Relaxed structures from a DFT study of CHOH adsorbed on Ru(0001) precovered with 1.9 (EtCp) per nm²

They can include metastable forms and reference structures, such as a clean host or a free molecule. Learned potentials proposed many of the starting structures, and made any amorphous part.

A slab (C22H29ORu100), relaxed in rev-vdW-DF2 with the first 50 atoms held:
152
Lattice="13.5531 0 0 -6.7765 11.7373 0 0 0 25" pbc="T T F"
Ru 0 1.565 6
Ru 2.711 1.565 6
Ru 5.421 1.565 6
Ru 8.132 1.565 6
Ru 10.842 1.565 6
Ru -1.355 3.912 6
Ru 1.355 3.912 6
Ru 4.066 3.912 6
Ru 6.777 3.912 6
Ru 9.487 3.912 6
Ru -2.711 6.26 6
Ru 0 6.26 6
Ru 2.711 6.26 6
Ru 5.421 6.26 6
Ru 8.132 6.26 6
Ru -4.066 8.607 6
Ru -1.355 8.607 6
Ru 1.355 8.607 6
Ru 4.066 8.607 6
Ru 6.776 8.607 6
Ru -5.421 10.955 6
Ru -2.711 10.955 6
Ru 0 10.955 6
Ru 2.711 10.955 6
Ru 5.421 10.955 6
Ru 1.355 0.782 8.138
Ru 4.066 0.782 8.138
Ru 6.777 0.782 8.138
Ru 9.487 0.782 8.138
Ru 12.198 0.782 8.138
Ru 0 3.13 8.138
Ru 2.711 3.13 8.138
Ru 5.421 3.13 8.138
Ru 8.132 3.13 8.138
Ru 10.843 3.13 8.138
Ru -1.355 5.477 8.138
Ru 1.355 5.477 8.138
Ru 4.066 5.477 8.138
Ru 6.777 5.477 8.138
Ru 9.487 5.477 8.138
Ru -2.711 7.825 8.138
Ru 0 7.825 8.138
Ru 2.711 7.825 8.138
Ru 5.421 7.825 8.138
Ru 8.132 7.825 8.138
Ru -4.066 10.172 8.138
Ru -1.355 10.172 8.138
Ru 1.355 10.172 8.138
Ru 4.066 10.172 8.138
Ru 6.777 10.172 8.138
Ru -0.005 1.563 10.28
Ru 2.72 1.561 10.281
Ru 5.415 1.567 10.257
Ru 8.136 1.573 10.287
Ru 10.857 1.562 10.292
Ru -1.362 3.911 10.264
Ru 1.358 3.909 10.286
Ru 4.07 3.913 10.26
Ru 6.785 3.921 10.255
Ru 9.492 3.922 10.294
Ru -2.717 6.257 10.263
Ru 0.004 6.268 10.274
Ru 2.722 6.265 10.279
Ru 5.422 6.253 10.277
Ru 8.138 6.254 10.279
Ru -4.067 8.606 10.266
Ru -1.35 8.609 10.28
Ru 1.359 8.613 10.263
Ru 4.061 8.594 10.265
Ru 6.778 8.607 10.279
Ru -5.42 10.962 10.265
Ru -2.709 10.953 10.256
Ru -0.005 10.967 10.28
Ru 2.714 10.953 10.261
Ru 5.422 10.962 10.263
Ru 1.384 0.806 12.326
Ru 9.492 0.797 12.318
Ru 0.009 3.123 12.328
Ru 2.67 3.121 12.318
Ru 8.167 3.139 12.342
Ru 10.827 3.098 12.329
Ru 1.347 5.458 12.339
Ru 6.757 5.494 12.333
Ru 5.444 7.799 12.326
Ru 8.119 7.822 12.318
Ru -2.728 7.852 12.347
Ru 0.015 7.865 12.332
Ru 1.36 10.129 12.319
Ru -4.062 10.186 12.312
Ru -1.359 10.17 12.323
Ru 6.806 10.178 12.34
Ru 4.067 0.774 12.447
Ru 6.799 0.777 12.352
Ru 5.403 3.161 12.369
Ru -1.356 5.454 12.354
Ru 4.079 5.499 12.419
Ru 2.704 7.809 12.419
Ru 4.043 10.166 12.37
Ru 12.204 0.771 12.472
Ru 9.493 5.48 12.465
C 3.127 6.516 13.967
C 6.552 2.205 14.406
C -1.541 6.879 14.393
C 5.277 9.63 14.4
C 5.12 0.362 14.511
C 6.546 0.749 14.485
C 4.302 1.547 14.541
C 5.198 2.724 14.484
C -1.752 5.449 14.485
O 1.908 5.807 14.476
C -2.825 7.556 14.475
C 6.534 10.367 14.464
C 4.175 10.56 14.503
C 12.967 0.057 14.621
C 11.542 0.174 14.607
C 10.341 5.241 14.598
C 9.69 6.515 14.622
H 7.432 2.791 14.704
H -0.312 2.893 14.676
H 7.091 5.245 14.678
H -0.59 7.354 14.67
H 7.858 7.647 14.737
H 5.198 8.574 14.685
H 1.341 0.993 14.757
H 2.194 4.914 14.771
H 3.686 6.864 14.856
H -1.981 11.138 14.917
H 8.579 0.424 15.038
H 11.001 1.017 15.041
H 3.327 1.588 15.026
H 4.966 3.657 15.002
H 9.915 4.333 15.027
H -1.033 4.798 14.981
H -2.933 8.523 14.975
H 7.406 9.956 14.981
H 3.225 10.293 14.967
H 0.832 10.681 14.973
C 7.587 0.007 15.289
C 0.39 0.956 15.336
C 8.398 6.866 15.321
C -0.081 2.368 15.627
C 7.445 5.72 15.618
H -0.995 2.379 16.24
H 0.694 2.946 16.153
H 7.925 4.936 16.224
H 6.557 6.079 16.159
H 0.655 0.45 16.287
H 8.677 7.365 16.272
C 7.349 0.1 16.803
H 7.348 1.149 17.136
H -0.397 11.396 17.08
H 1.359 11.303 17.358

A slab (C22H29ORu100), relaxed in rev-vdW-DF2 with the first 50 atoms held:
152
Lattice="13.5531 0 0 -6.7765 11.7373 0 0 0 25" pbc="T T F"
Ru 0 1.565 6
Ru 2.711 1.565 6
Ru 5.421 1.565 6
Ru 8.132 1.565 6
Ru 10.842 1.565 6
Ru -1.355 3.912 6
Ru 1.355 3.912 6
Ru 4.066 3.912 6
Ru 6.777 3.912 6
Ru 9.487 3.912 6
Ru -2.711 6.26 6
Ru 0 6.26 6
Ru 2.711 6.26 6
Ru 5.421 6.26 6
Ru 8.132 6.26 6
Ru -4.066 8.607 6
Ru -1.355 8.607 6
Ru 1.355 8.607 6
Ru 4.066 8.607 6
Ru 6.776 8.607 6
Ru -5.421 10.955 6
Ru -2.711 10.955 6
Ru 0 10.955 6
Ru 2.711 10.955 6
Ru 5.421 10.955 6
Ru 1.355 0.782 8.138
Ru 4.066 0.782 8.138
Ru 6.777 0.782 8.138
Ru 9.487 0.782 8.138
Ru 12.198 0.782 8.138
Ru 0 3.13 8.138
Ru 2.711 3.13 8.138
Ru 5.421 3.13 8.138
Ru 8.132 3.13 8.138
Ru 10.843 3.13 8.138
Ru -1.355 5.477 8.138
Ru 1.355 5.477 8.138
Ru 4.066 5.477 8.138
Ru 6.777 5.477 8.138
Ru 9.487 5.477 8.138
Ru -2.711 7.825 8.138
Ru 0 7.825 8.138
Ru 2.711 7.825 8.138
Ru 5.421 7.825 8.138
Ru 8.132 7.825 8.138
Ru -4.066 10.172 8.138
Ru -1.355 10.172 8.138
Ru 1.355 10.172 8.138
Ru 4.066 10.172 8.138
Ru 6.777 10.172 8.138
Ru 4.073 8.606 10.25
Ru 0.001 1.566 10.276
Ru 2.713 1.571 10.267
Ru 5.418 1.565 10.273
Ru 8.13 1.57 10.28
Ru 10.839 1.568 10.265
Ru -1.353 3.915 10.269
Ru 1.358 3.915 10.279
Ru 4.066 3.916 10.27
Ru 6.778 3.905 10.281
Ru 9.483 3.906 10.253
Ru 5.42 6.248 10.269
Ru -2.703 6.257 10.277
Ru -0.004 6.265 10.273
Ru 2.718 6.256 10.279
Ru 8.136 6.262 10.269
Ru -4.061 8.607 10.266
Ru -1.356 8.6 10.268
Ru 1.352 8.612 10.264
Ru 6.767 8.606 10.273
Ru 5.417 10.947 10.29
Ru -5.419 10.954 10.278
Ru -2.71 10.951 10.251
Ru -0.005 10.95 10.283
Ru 2.707 10.956 10.278
Ru 1.317 0.819 12.335
Ru 6.804 0.784 12.332
Ru 9.485 0.761 12.325
Ru 12.22 0.777 12.323
Ru 0.054 3.117 12.336
Ru 1.303 5.475 12.327
Ru 6.801 5.513 12.315
Ru -2.688 7.815 12.328
Ru -0.004 7.803 12.323
Ru 2.685 7.809 12.346
Ru 8.116 7.813 12.314
Ru -4.084 10.154 12.347
Ru 1.343 10.201 12.335
Ru 6.789 10.184 12.321
Ru 4.061 0.74 12.395
Ru 2.672 3.125 12.406
Ru 5.437 3.107 12.416
Ru 10.877 3.112 12.352
Ru -1.307 5.5 12.354
Ru 4.083 5.487 12.404
Ru 9.482 5.504 12.351
Ru 5.433 7.815 12.432
Ru -1.339 10.175 12.399
Ru 4.078 10.181 12.396
Ru 8.166 3.145 12.494
H 6.731 2.327 13.457
C 4.065 3.873 13.656
C 10.738 4.63 14.375
C 3.017 9.342 14.435
C -2.53 9.679 14.45
C 4.486 0.28 14.535
C 10.68 3.174 14.489
C 9.403 5.195 14.486
C 4.272 7.37 14.495
C 2.89 7.882 14.479
C 5.197 8.473 14.541
C 4.408 9.726 14.519
C -3.883 10.25 14.476
C -1.549 10.738 14.524
C -3.689 11.706 14.477
C 9.242 2.845 14.554
C 8.472 4.058 14.577
H -1.91 5.193 14.655
H 2.298 0.658 14.794
H -2.328 8.655 14.785
H 2.198 10.001 14.752
H 4.514 6.38 14.887
H 4.88 1.198 14.971
H 11.666 1.34 15.021
H 8.887 1.897 14.964
H -0.84 2.759 15.028
O 4.054 3.893 15.028
H 7.48 4.141 15.022
H 9.212 6.146 14.987
H 1.711 6.16 14.998
H 0.832 7.685 15.047
H 6.166 8.402 15.032
H 8.436 8.566 14.97
H -0.579 10.62 15.007
H 4.741 10.636 15.022
H 7.618 10.134 15.052
C 11.7 2.411 15.304
H 3.118 3.882 15.32
C 1.807 7.222 15.301
C -4.986 9.619 15.292
C 11.483 2.564 16.816
C 2.066 7.321 16.811
C -4.724 9.679 16.804
H 10.493 2.188 17.117
H -2.009 3.622 17.116
H 3.01 6.826 17.083
H 2.134 8.371 17.132
H -3.801 9.14 17.067
H -4.613 10.72 17.142
H 12.245 2.006 17.38
H 1.254 6.843 17.381
H 7.998 9.225 17.365

A slab (C22H29ORu100), relaxed in rev-vdW-DF2 with the first 50 atoms held:
152
Lattice="13.5531 0 0 -6.7765 11.7373 0 0 0 25" pbc="T T F"
Ru 0 1.565 6
Ru 2.711 1.565 6
Ru 5.421 1.565 6
Ru 8.132 1.565 6
Ru 10.842 1.565 6
Ru -1.355 3.912 6
Ru 1.355 3.912 6
Ru 4.066 3.912 6
Ru 6.777 3.912 6
Ru 9.487 3.912 6
Ru -2.711 6.26 6
Ru 0 6.26 6
Ru 2.711 6.26 6
Ru 5.421 6.26 6
Ru 8.132 6.26 6
Ru -4.066 8.607 6
Ru -1.355 8.607 6
Ru 1.355 8.607 6
Ru 4.066 8.607 6
Ru 6.776 8.607 6
Ru -5.421 10.955 6
Ru -2.711 10.955 6
Ru 0 10.955 6
Ru 2.711 10.955 6
Ru 5.421 10.955 6
Ru 1.355 0.782 8.138
Ru 4.066 0.782 8.138
Ru 6.777 0.782 8.138
Ru 9.487 0.782 8.138
Ru 12.198 0.782 8.138
Ru 0 3.13 8.138
Ru 2.711 3.13 8.138
Ru 5.421 3.13 8.138
Ru 8.132 3.13 8.138
Ru 10.843 3.13 8.138
Ru -1.355 5.477 8.138
Ru 1.355 5.477 8.138
Ru 4.066 5.477 8.138
Ru 6.777 5.477 8.138
Ru 9.487 5.477 8.138
Ru -2.711 7.825 8.138
Ru 0 7.825 8.138
Ru 2.711 7.825 8.138
Ru 5.421 7.825 8.138
Ru 8.132 7.825 8.138
Ru -4.066 10.172 8.138
Ru -1.355 10.172 8.138
Ru 1.355 10.172 8.138
Ru 4.066 10.172 8.138
Ru 6.777 10.172 8.138
Ru 10.849 1.56 10.238
Ru 4.074 8.6 10.25
Ru -2.716 10.957 10.241
Ru 0.001 1.567 10.275
Ru 2.719 1.571 10.266
Ru 5.42 1.572 10.28
Ru 8.132 1.575 10.258
Ru -1.357 3.909 10.273
Ru 1.361 3.914 10.278
Ru 4.069 3.921 10.274
Ru 6.773 3.909 10.275
Ru 9.494 3.908 10.272
Ru -2.712 6.258 10.278
Ru -0.018 6.262 10.27
Ru 2.719 6.256 10.275
Ru 5.419 6.253 10.257
Ru 8.135 6.264 10.264
Ru -4.069 8.613 10.266
Ru -1.366 8.606 10.276
Ru 1.35 8.608 10.277
Ru 6.772 8.601 10.277
Ru -5.42 10.949 10.277
Ru 2.705 10.949 10.266
Ru 5.418 10.947 10.289
Ru 0.002 10.953 10.285
Ru 1.345 0.809 12.326
Ru 4.058 0.763 12.344
Ru 6.786 0.775 12.339
Ru 9.479 0.792 12.339
Ru 12.239 0.776 12.33
Ru 0.05 3.131 12.336
Ru -1.322 5.463 12.322
Ru 1.302 5.483 12.321
Ru 6.817 5.503 12.314
Ru 9.454 5.48 12.315
Ru -0.004 7.797 12.318
Ru 8.119 7.789 12.325
Ru 1.333 10.186 12.324
Ru 6.788 10.188 12.317
Ru 2.65 3.099 12.407
Ru 5.447 3.123 12.444
Ru 10.874 3.136 12.391
Ru 8.137 3.152 12.441
Ru 4.076 5.485 12.399
Ru -2.721 7.795 12.437
Ru 2.686 7.801 12.352
Ru 5.428 7.813 12.435
Ru -4.073 10.183 12.378
Ru -1.351 10.163 12.381
Ru 4.083 10.161 12.367
H 5.465 1.556 13.435
C 4.015 3.896 13.65
C 9.415 1.244 14.449
C 10.709 1.932 14.428
C 2.95 9.269 14.401
C 8.394 2.309 14.521
C 10.525 3.367 14.533
C 9.057 3.581 14.527
C 4.296 7.362 14.514
C 2.893 7.811 14.487
C -2.099 8.258 14.526
C -3.533 8.38 14.498
C 5.167 8.507 14.539
C -1.523 9.62 14.494
C 4.326 9.728 14.484
C -3.91 9.815 14.515
C -2.643 10.54 14.456
H 11.639 1.435 14.73
H -1.887 5.201 14.701
H 2.093 9.891 14.695
H 1.669 0.649 14.82
H -2.555 11.582 14.774
H 7.403 2.148 14.946
H -0.217 3.281 14.919
H 8.608 4.484 14.947
H 4.582 6.389 14.915
H -4.203 7.616 14.902
H 7.531 10.011 14.895
H 9.292 0.316 15.015
O 4.006 3.92 15.02
H 1.759 6.048 14.967
H -1.579 7.415 14.982
H 0.843 7.553 15.043
H 6.138 8.484 15.034
H -0.593 9.872 15.007
H 4.605 10.643 15.011
H 3.136 3.584 15.322
C -2.111 4.296 15.311
C 1.825 7.106 15.291
C -5.068 10.276 15.39
C 1.686 0.023 15.735
C -0.802 3.669 15.776
H -2.671 4.67 16.191
H 0.785 0.271 16.316
H 2.565 0.321 16.327
H -0.174 4.419 16.282
H -5.039 9.689 16.331
H -0.976 2.837 16.475
C 2.072 7.18 16.803
H 3.022 6.693 17.071
H 2.121 8.225 17.145
H 1.264 6.679 17.358

A slab (C22H29ORu100), relaxed in rev-vdW-DF2 with the first 50 atoms held:
152
Lattice="13.5531 0 0 -6.7765 11.7373 0 0 0 25" pbc="T T F"
Ru 0 1.565 6
Ru 2.711 1.565 6
Ru 5.421 1.565 6
Ru 8.132 1.565 6
Ru 10.842 1.565 6
Ru -1.355 3.912 6
Ru 1.355 3.912 6
Ru 4.066 3.912 6
Ru 6.777 3.912 6
Ru 9.487 3.912 6
Ru -2.711 6.26 6
Ru 0 6.26 6
Ru 2.711 6.26 6
Ru 5.421 6.26 6
Ru 8.132 6.26 6
Ru -4.066 8.607 6
Ru -1.355 8.607 6
Ru 1.355 8.607 6
Ru 4.066 8.607 6
Ru 6.776 8.607 6
Ru -5.421 10.955 6
Ru -2.711 10.955 6
Ru 0 10.955 6
Ru 2.711 10.955 6
Ru 5.421 10.955 6
Ru 1.355 0.782 8.138
Ru 4.066 0.782 8.138
Ru 6.777 0.782 8.138
Ru 9.487 0.782 8.138
Ru 12.198 0.782 8.138
Ru 0 3.13 8.138
Ru 2.711 3.13 8.138
Ru 5.421 3.13 8.138
Ru 8.132 3.13 8.138
Ru 10.843 3.13 8.138
Ru -1.355 5.477 8.138
Ru 1.355 5.477 8.138
Ru 4.066 5.477 8.138
Ru 6.777 5.477 8.138
Ru 9.487 5.477 8.138
Ru -2.711 7.825 8.138
Ru 0 7.825 8.138
Ru 2.711 7.825 8.138
Ru 5.421 7.825 8.138
Ru 8.132 7.825 8.138
Ru -4.066 10.172 8.138
Ru -1.355 10.172 8.138
Ru 1.355 10.172 8.138
Ru 4.066 10.172 8.138
Ru 6.777 10.172 8.138
Ru -0.004 6.257 10.25
Ru -1.36 8.607 10.241
Ru -0.005 1.567 10.284
Ru 2.719 1.567 10.262
Ru 5.423 1.573 10.288
Ru 8.134 1.567 10.273
Ru 10.831 1.571 10.265
Ru -1.365 3.92 10.276
Ru 1.36 3.915 10.28
Ru 4.06 3.916 10.269
Ru 6.773 3.914 10.259
Ru 9.499 3.915 10.264
Ru -2.71 6.263 10.281
Ru 2.708 6.265 10.284
Ru 5.419 6.26 10.268
Ru 8.12 6.26 10.284
Ru -4.068 8.619 10.278
Ru 1.354 8.603 10.253
Ru 4.069 8.616 10.276
Ru 6.774 8.619 10.266
Ru 0.002 10.95 10.288
Ru 5.422 10.949 10.272
Ru -5.424 10.951 10.259
Ru -2.704 10.958 10.282
Ru 2.711 10.955 10.28
Ru 1.361 0.807 12.326
Ru 4.078 0.805 12.32
Ru 6.779 0.773 12.314
Ru 9.506 0.818 12.317
Ru 12.156 0.776 12.343
Ru 0.023 3.146 12.337
Ru 2.708 3.149 12.33
Ru 1.392 5.469 12.324
Ru 4.013 5.493 12.336
Ru 6.766 5.497 12.342
Ru 9.495 5.513 12.32
Ru -2.729 7.799 12.328
Ru 2.74 7.814 12.33
Ru 5.392 7.84 12.325
Ru 8.153 7.814 12.315
Ru 4.065 10.158 12.325
Ru 5.413 3.125 12.409
Ru 8.139 3.127 12.412
Ru 10.841 3.139 12.415
Ru -1.384 5.487 12.412
Ru -0.005 7.799 12.361
Ru 6.767 10.145 12.401
Ru -4.095 10.181 12.401
Ru -1.343 10.179 12.407
Ru 1.386 10.187 12.413
C -1.802 4.157 13.957
H 11.849 0.968 14.28
C -1.091 9.086 14.442
C 1.36 0.555 14.462
C 6.027 2.948 14.529
C 7.507 2.918 14.533
O -0.569 3.482 14.47
C 5.628 4.333 14.461
C 7.967 4.281 14.463
C 6.815 5.201 14.468
C 0.109 8.223 14.475
C 1.254 9.161 14.459
C -4.763 10.02 14.524
C -0.703 10.479 14.497
C 0.779 10.521 14.506
C -4.275 11.374 14.453
C 7.311 10.09 14.56
C -6.622 11.476 14.551
H 0.048 4.189 14.764
H -2.381 4.478 14.844
H 8.952 4.597 14.82
H 4.651 4.693 14.8
H -2.048 8.717 14.822
H 2.234 8.86 14.839
H 4.378 10.269 14.821
H -3.285 11.682 14.795
H 1.412 1.537 14.938
C 12.405 0.305 15.035
H 8.082 2.119 15.004
H 5.422 2.183 15.018
H 5.964 7.084 15.035
H 7.736 7.054 15.02
H -4.217 9.204 14.998
H 6.703 9.315 15.026
H -1.297 11.241 15.005
H 1.339 11.335 14.971
H 1.017 6.408 15.171
H -0.757 6.427 15.252
C 6.842 6.464 15.301
C 0.144 7.04 15.425
C 4.63 11.035 15.582
H 12.64 1.079 15.789
H 3.695 11.537 15.873
H 5.036 10.513 16.463
C 6.851 6.186 16.811
C 0.218 7.468 16.898
H 5.953 5.628 17.114
H 7.731 5.59 17.097
H 1.127 8.055 17.097
H -0.649 8.089 17.172
H 6.878 7.126 17.383
H 0.229 6.591 17.563
